Relaxed surfaces of PtNi5Zn2 (I4/mmm)

Miller indices refer to the conventional cell with roughly a = 5.1 Å, c = 7.2 Å. A slab's termination, or an adsorbate's site, needn't be the most stable one. Unless it was free, the lattice is the bulk crystal's, which may come from another functional.

A (101) slab (15 Ni, 3 Pt and 6 Zn atoms, net moment 8.7 μB), relaxed in r2SCAN with the first 8 atoms held:
24
Lattice="5.0838 0 0 -2.5419 4.4485 0 0 0 24.6502" pbc="T T F"
Zn 0 1.544 11.282
Pt 2.542 1.544 11.282
Ni -1.271 3.768 11.282
Ni 1.271 3.768 11.282
Ni 0 0.091 13.368
Zn 2.542 0.091 13.368
Ni -1.271 2.315 13.368
Ni 1.271 2.315 13.368
Pt 0 0.03 7.109
Zn 2.542 0.036 7.062
Ni -1.257 2.256 7.226
Ni 1.257 2.256 7.226
Ni 1.281 0.78 9.189
Ni 3.803 0.78 9.189
Ni 0 3.035 9.215
Zn 2.542 3.031 9.226
Ni 1.258 0.856 15.444
Ni 3.826 0.856 15.444
Zn 2.542 3.086 15.403
Pt 0 3.064 15.471
Ni 2.542 1.633 17.416
Ni -1.307 3.913 17.472
Ni 1.307 3.913 17.472
Zn 0 1.636 17.636

A (001) slab (15 Ni, 3 Pt and 6 Zn atoms, net moment 9.2 μB), relaxed in r2SCAN with the first 8 atoms held:
24
Lattice="5.0838 0 0 0 5.0838 0 0 0 23.3468" pbc="T T F"
Ni 0 0 10.761
Zn 2.542 0 10.761
Zn 0 2.542 10.761
Pt 2.542 2.542 10.761
Ni 1.271 1.271 12.586
Ni 3.813 1.271 12.586
Ni 1.271 3.813 12.586
Ni 3.813 3.813 12.586
Pt 0 0 7.095
Zn 2.542 0 7.083
Zn 0 2.542 7.083
Ni 2.542 2.542 7.336
Ni 1.259 1.259 8.931
Ni 3.825 1.259 8.931
Ni 1.259 3.825 8.931
Ni 3.825 3.825 8.931
Zn 2.542 0 14.352
Zn 0 2.542 14.352
Ni 2.542 2.542 14.393
Pt 0 0 14.502
Ni 1.353 1.353 16.167
Ni 3.731 1.353 16.167
Ni 1.353 3.731 16.167
Ni 3.731 3.731 16.167

A (110) slab (15 Ni, 3 Pt and 6 Zn atoms, net moment 9 μB), relaxed in r2SCAN with the first 8 atoms held:
24
Lattice="5.1235 0 0 -0.0791 5.1229 0 0 0 23.2069" pbc="T T F"
Zn 1.261 1.281 10.705
Ni 3.823 1.281 10.705
Ni 1.222 3.842 10.705
Zn 3.783 3.842 10.705
Ni 0 0 12.502
Ni 2.562 0 12.502
Ni -0.04 2.561 12.502
Pt 2.522 2.561 12.502
Zn 1.28 1.3 7.078
Zn 3.764 3.823 7.078
Ni 3.734 1.369 7.254
Ni 1.311 3.754 7.254
Pt 0 0 8.859
Ni 2.562 0 8.907
Ni -0.04 2.561 8.907
Ni 2.522 2.561 8.95
Zn 1.24 1.259 14.276
Ni 3.823 1.281 14.337
Ni 1.222 3.842 14.337
Zn 3.805 3.864 14.276
Ni 2.562 0 16.018
Ni -0.04 2.561 16.018
Ni 2.522 2.561 15.981
Pt 0 0 16.126

A (100) slab (25 Ni, 5 Pt and 10 Zn atoms, net moment 14.8 μB), relaxed in r2SCAN:
40
Lattice="5.0838 0 0 0 7.3014 0 0 0 26.9294" pbc="T T F"
Ni 1.226 1.728 7.392
Ni 3.858 1.728 7.392
Pt 2.542 3.672 8.35
Zn 0 3.768 8.323
Zn 0 7.103 8.28
Ni 2.542 0.003 8.494
Ni 1.278 5.468 9.639
Ni 3.805 5.468 9.639
Ni 1.261 1.87 9.689
Ni 3.823 1.87 9.689
Pt 0 0.021 10.896
Ni 0 3.667 10.934
Zn 2.542 3.686 10.924
Zn 2.542 0.001 10.968
Ni 1.263 1.843 12.196
Ni 3.821 1.843 12.196
Ni 1.265 5.492 12.194
Ni 3.819 5.492 12.194
Zn 0 0.013 13.465
Ni 2.542 0.027 13.465
Zn 0 3.672 13.465
Pt 2.542 3.663 13.465
Ni 1.263 1.843 14.734
Ni 3.821 1.843 14.734
Ni 1.265 5.492 14.736
Ni 3.819 5.492 14.736
Pt 0 0.021 16.034
Zn 2.542 0.001 15.962
Ni 0 3.667 15.995
Zn 2.542 3.686 16.005
Ni 1.261 1.87 17.241
Ni 3.823 1.87 17.241
Ni 1.278 5.468 17.29
Ni 3.805 5.468 17.29
Ni 2.542 0.003 18.436
Pt 2.542 3.672 18.58
Zn 0 3.768 18.607
Zn 0 7.103 18.65
Ni 1.226 1.728 19.537
Ni 3.858 1.728 19.537
